Relaxed surfaces of TaOsP (Pnma)

Miller indices refer to the conventional cell with roughly a = 6.3 Å, b = 3.8 Å, c = 7.2 Å. A slab's termination, or an adsorbate's site, needn't be the most stable one. Unless it was free, the lattice is the bulk crystal's, which may come from another functional.

A (210) slab (20 Os, 20 P and 20 Ta atoms), relaxed in r2SCAN:
60
Lattice="7.1482 0 0 0 9.8283 0 0 0 25.9744" pbc="T T F"
P 6.223 2.691 7.505
P 4.499 7.605 7.505
P 2.539 4.122 7.669
P 1.035 9.036 7.669
Ta 5.908 0.27 7.896
Ta 4.814 5.184 7.896
Os 0.384 4.467 8.244
Os 3.19 9.381 8.244
Os 3.948 2.419 8.337
Os 6.774 7.333 8.337
Ta 1.313 1.68 8.75
Ta 2.261 6.594 8.75
P 4.427 0.534 9.891
P 6.296 5.448 9.891
Ta 5.949 2.747 10.146
Ta 4.774 7.661 10.146
Os 3.997 4.712 10.302
Os 6.726 9.627 10.302
Os 3.129 2.223 10.864
Ta 1.243 4.243 10.859
Os 0.445 7.137 10.864
Ta 2.332 9.157 10.859
P 0.911 1.624 11.285
P 2.663 6.538 11.285
Ta 4.876 0.516 12.326
Ta 5.846 5.43 12.326
P 4.426 3.225 12.496
P 6.297 8.139 12.496
Os 6.65 2.713 12.906
Os 4.072 7.627 12.906
Os 0.498 0.164 13.069
Os 3.076 5.078 13.069
P 0.852 4.566 13.479
P 2.722 9.48 13.479
Ta 2.272 2.361 13.649
Ta 1.302 7.275 13.649
P 6.237 1.253 14.689
P 4.485 6.167 14.689
Os 4.019 0.653 15.11
Ta 4.817 3.548 15.115
Os 6.703 5.568 15.11
Ta 5.906 8.462 15.115
Os 0.423 3.078 15.672
Os 3.152 7.993 15.672
Ta 1.2 0.13 15.828
Ta 2.374 5.044 15.828
P 2.722 2.342 16.084
P 0.852 7.257 16.084
Ta 5.835 1.197 17.224
Ta 4.887 6.111 17.224
Os 3.2 0.458 17.638
Os 0.374 5.372 17.638
Os 3.958 3.324 17.731
Os 6.764 8.238 17.731
Ta 1.24 2.607 18.079
Ta 2.334 7.521 18.079
P 6.113 3.669 18.305
P 4.609 8.583 18.305
P 0.925 0.186 18.469
P 2.649 5.1 18.469

A (112) slab (20 Os, 20 P and 20 Ta atoms), relaxed in r2SCAN:
60
Lattice="7.3612 0 0 -3.5203 9.6379 0 0 0 25.7647" pbc="T T F"
P -0.849 7.305 7.409
P 2.136 4.907 7.58
Os 0.57 9.218 7.672
Ta 4.178 6.61 8.038
Ta 6.059 1.698 8.144
Os 1.417 2.772 8.084
Os 4.22 3.89 8.185
Ta -0.547 4.786 8.327
P 3.476 1.642 8.354
P 2.877 8.835 8.42
Ta -2.03 9.425 8.474
Os 1.513 6.878 8.577
Os -1.022 7.131 9.864
P 0.149 2.743 9.97
P 4.819 5.205 9.989
Ta 2.242 4.452 10.23
Ta 0.826 9.307 10.214
Os 7.07 0.481 10.477
Os 2.258 1.641 10.471
Ta 4.962 2.509 10.636
Ta 3.509 7.336 10.686
P 1 6.639 10.953
Os -0.484 4.699 11.069
P -1.729 9.02 11.096
Os 4.307 4.921 12.223
P 2.886 3.017 12.341
P 5.633 0.615 12.365
Ta 0.373 2.329 12.608
Ta -1.173 7.024 12.712
Os 1.6 7.978 12.769
Os -3.2 9.13 12.995
Ta 3.093 0.445 13.053
Ta 1.548 5.14 13.157
P -0.966 4.453 13.423
P 3.649 6.855 13.4
Os 4.974 2.549 13.542
Os 2.404 2.77 14.696
P 0.129 8.088 14.668
P 0.921 0.83 14.811
Ta 5.773 0.133 15.079
Ta 4.32 4.961 15.128
Os -0.337 5.828 15.294
Os 2.211 6.988 15.287
Ta -0.322 3.018 15.535
Ta -2.426 7.801 15.55
P 4.463 2.265 15.776
P 1.772 4.726 15.795
Os 2.942 0.338 15.9
Os 0.408 0.592 17.187
Ta 0.43 7.683 17.291
P 2.884 8.272 17.345
Ta 2.467 2.683 17.438
P -1.556 5.828 17.411
Os 5.062 3.579 17.58
Ta 3.223 5.772 17.621
Ta 5.103 0.86 17.727
Os 0.503 4.697 17.681
Os -2.17 7.889 18.093
P -0.215 2.563 18.185
P 2.77 0.165 18.356

A (101) slab (24 Os, 24 P and 24 Ta atoms), relaxed in r2SCAN:
72
Lattice="7.5197 0 0 0 9.5471 0 0 0 27.7473" pbc="T T F"
P 4.712 4.311 7.036
P 0.936 0.208 7.283
P 4.718 0.244 7.405
Ta 3.157 2.393 7.779
Ta 6.275 2.39 7.779
Ta 0.936 7.158 7.907
Ta 4.726 7.168 7.88
Os 2.875 5.14 8.189
Os 6.551 5.143 8.191
P 0.954 3.86 8.443
Os 2.815 9.214 8.701
Os 6.602 9.199 8.743
Os 0.95 1.666 9.225
Os 4.708 1.49 9.635
P 2.824 7.025 9.649
P 6.595 7.032 9.69
Os 4.711 5.682 10.15
Os 0.95 5.594 10.159
Ta 2.886 3.522 10.509
Ta 6.538 3.51 10.51
P 2.745 0.897 10.774
P 6.661 0.86 10.793
Ta 0.978 8.465 10.786
Ta 4.669 8.463 10.846
P 0.949 4.421 12.168
P 4.707 4.471 12.162
Ta 6.617 6.432 12.199
Ta 2.804 6.452 12.202
Ta 0.929 1.856 12.316
Ta 4.724 1.846 12.43
Os 2.822 9.319 12.846
Os 6.589 9.26 12.86
Os 2.831 3.806 13.445
Os 6.581 3.81 13.441
P 0.947 7.907 13.358
P 4.706 7.893 13.368
P 2.827 1.645 14.339
P 6.586 1.631 14.349
Os 0.952 5.728 14.266
Os 4.702 5.732 14.262
Os 0.944 0.278 14.847
Os 4.711 0.219 14.861
Ta 2.809 7.692 15.277
Ta 6.604 7.682 15.391
Ta 0.916 3.106 15.508
Ta 4.729 3.086 15.504
P 2.826 5.067 15.545
P 6.584 5.117 15.539
Ta 2.864 1.075 16.861
Ta 6.555 1.073 16.921
P 4.788 8.641 16.933
P 0.872 8.678 16.913
Ta 0.995 6.028 17.196
Ta 4.647 6.016 17.198
Os 6.583 3.944 17.548
Os 2.822 3.856 17.557
P 0.938 2.506 18.017
P 4.709 2.513 18.058
Os 2.825 8.048 18.072
Os 6.583 7.872 18.482
Os 0.931 0.339 18.963
Os 4.718 0.324 19.006
P 6.579 5.678 19.264
Os 0.982 4.395 19.516
Os 4.658 4.398 19.518
Ta 2.807 2.37 19.827
Ta 6.597 2.38 19.8
Ta 1.258 7.148 19.928
Ta 4.376 7.145 19.928
P 2.815 9.294 20.302
P 6.598 9.33 20.424
P 2.821 5.227 20.671

A (111) slab (16 Os, 16 P and 16 Ta atoms), relaxed in r2SCAN:
48
Lattice="7.3612 0 0 1.9204 7.845 0 0 0 26.3447" pbc="T T F"
P 8.184 6.049 7.679
P 7.528 2.167 7.801
Ta 2.168 3.945 7.826
Os 6.748 4.282 8.362
Os 2.313 1.312 8.645
Ta 4.885 2.097 8.601
Os 6.919 0.17 8.855
Os 4.267 4.804 9.117
Ta 6.111 6.939 9.167
P 3.598 7.029 9.522
P 2.875 3.069 10.017
Ta 1.549 5.352 10.079
Ta 7.704 2.528 10.42
P 6.424 4.747 10.603
P 5.619 0.741 10.67
Os 4.946 2.985 11.155
Ta 3.055 0.736 11.36
Os 2.283 7.766 11.516
Ta 4.321 5.738 11.831
Os 7.088 6.614 11.842
Os 2.405 3.563 12.241
P 1.795 5.776 12.771
P 0.991 1.727 12.876
Ta 6.996 3.983 13.063
Ta 5.806 1.198 13.282
P 4.45 3.455 13.468
P 5.566 7.251 13.574
Os 3.036 1.618 14.104
Os 7.634 6.413 14.503
Ta 3.04 7.289 14.513
Os 5.078 5.261 14.828
Ta 2.386 4.445 14.985
Os 7.856 2.197 15.19
P 6.378 0.434 15.742
P 7.183 4.44 15.675
Ta 5.098 2.653 15.925
P 2.566 2.113 16.328
Ta 5.812 7.674 16.265
P 3.763 5.998 16.823
Os 1.173 0.377 17.227
Ta 8.611 6.087 17.178
Os 5.883 5.012 17.489
Ta 7.917 3.084 17.743
Os 3.128 3.869 17.7
Os 6.054 0.899 17.983
Ta 3.273 1.236 18.518
P 5.274 3.014 18.544
P 6.538 6.977 18.666
